Relaxed surfaces of CaMgAl2Si2N6 (Pc)

Miller indices refer to the conventional cell with roughly a = 9.6 Å, b = 5.5 Å, c = 5.0 Å, beta = 89.9°. A slab's termination, or an adsorbate's site, needn't be the most stable one. Unless it was free, the lattice is the bulk crystal's, which may come from another functional.

A (010) slab (8 Al, 4 Ca, 4 Mg, 24 N and 8 Si atoms), relaxed in r2SCAN:
48
Lattice="4.969 0 0 -0.0254 9.7181 0 0 0 24.6599" pbc="T T F"
N 0.689 3.117 7.634
N 0.553 6.728 7.636
Ca 2.556 9.715 7.585
Si 2.23 3.298 8.137
Al 2.25 6.447 8.063
N 0.221 9.654 8.15
N 2.854 4.809 8.516
Mg 4.917 4.88 8.479
Al 4.955 1.713 8.628
Si -0.014 8.019 8.616
N 3.09 1.975 8.709
N 3.198 7.799 8.841
N 0.738 7.715 10.218
N 0.615 2.023 10.4
Si 2.443 8.037 10.437
Al 2.449 1.683 10.479
Mg 2.53 4.876 10.656
N 0.367 4.804 10.756
N 2.664 9.641 11.019
Ca 0.092 9.676 11.249
Si 0.006 3.259 11.417
Al 4.946 6.49 11.405
N 3.076 6.777 11.478
N 3.202 3.053 11.607
N 0.718 3.053 13.053
Si 2.491 3.259 13.243
N 0.592 6.777 13.182
Al 2.462 6.49 13.255
Ca 2.577 9.676 13.411
N 0.179 9.641 13.641
N 2.851 4.804 13.904
Mg 0.046 4.876 14.004
Al 4.934 1.683 14.18
Si 4.928 8.037 14.223
N 3.099 2.023 14.26
N 3.223 7.715 14.442
N 0.713 7.799 15.818
Al 2.471 1.713 16.032
N 0.605 1.975 15.95
Si 2.471 8.019 16.044
N 0.37 4.809 16.144
Mg 2.432 4.88 16.181
Si 4.715 3.298 16.523
N 2.705 9.654 16.51
Al 4.734 6.447 16.597
N 3.173 3.117 17.026
N 3.038 6.728 17.024
Ca 0.071 9.715 17.074

A (010) slab (12 Al, 6 Ca, 6 Mg, 36 N and 12 Si atoms), relaxed in r2SCAN with the first 32 atoms held:
72
Lattice="4.969 0 0 -0.0254 9.7181 0 0 0 30.1994" pbc="T T F"
Si 4.945 3.283 11.426
Al 4.91 6.47 11.419
N 3.044 6.749 11.488
N 3.174 3.085 11.61
N 0.689 3.085 13.049
Si 2.461 3.283 13.234
Al 2.425 6.47 13.241
N 0.559 6.749 13.172
Ca 2.57 9.69 13.378
N 0.154 9.645 13.699
N 2.829 4.807 13.935
Al 4.916 1.741 14.213
Mg 0.019 4.876 14.167
Si 4.914 7.994 14.227
N 3.07 2.045 14.262
N 3.194 7.71 14.424
N 0.71 7.71 15.775
N 0.586 2.045 15.937
Al 2.432 1.741 15.987
Mg 2.504 4.876 16.032
Si 2.43 7.994 15.973
N 0.345 4.807 16.265
N 2.639 9.645 16.5
Ca 0.086 9.69 16.821
Si 4.945 3.283 16.965
Al 4.91 6.47 16.959
N 3.044 6.749 17.028
N 3.174 3.085 17.15
N 0.689 3.085 18.589
N 0.559 6.749 18.711
Si 2.461 3.283 18.774
Al 2.425 6.47 18.78
N 0.659 3.106 7.64
N 0.527 6.735 7.644
Ca 2.529 9.713 7.608
Si 2.203 3.294 8.131
Al 2.226 6.449 8.051
N 0.192 9.653 8.174
N 2.829 4.807 8.492
Mg 4.891 4.878 8.479
Al 4.929 1.711 8.649
Si 4.929 8.018 8.636
N 3.063 1.979 8.722
N 3.17 7.788 8.855
N 0.706 7.713 10.239
N 0.582 2.023 10.424
Si 2.414 8.023 10.448
Al 2.42 1.691 10.488
Mg 2.49 4.878 10.624
N 0.337 4.806 10.722
N 2.642 9.637 11.019
Ca 0.074 9.675 11.276
Ca 2.558 9.675 18.923
N 0.158 9.637 19.181
N 2.822 4.806 19.478
Mg 0.006 4.878 19.575
Al 4.905 1.691 19.711
N 3.067 2.023 19.776
Si 4.898 8.023 19.751
N 3.19 7.713 19.96
N 0.686 7.788 21.344
N 0.578 1.979 21.477
Al 2.444 1.711 21.551
Si 2.444 8.018 21.564
N 0.344 4.807 21.708
Mg 2.407 4.878 21.721
N 2.676 9.653 22.025
Si 4.688 3.294 22.068
Al 4.711 6.449 22.148
N 3.144 3.106 22.559
N 3.012 6.735 22.555
Ca 0.044 9.713 22.591
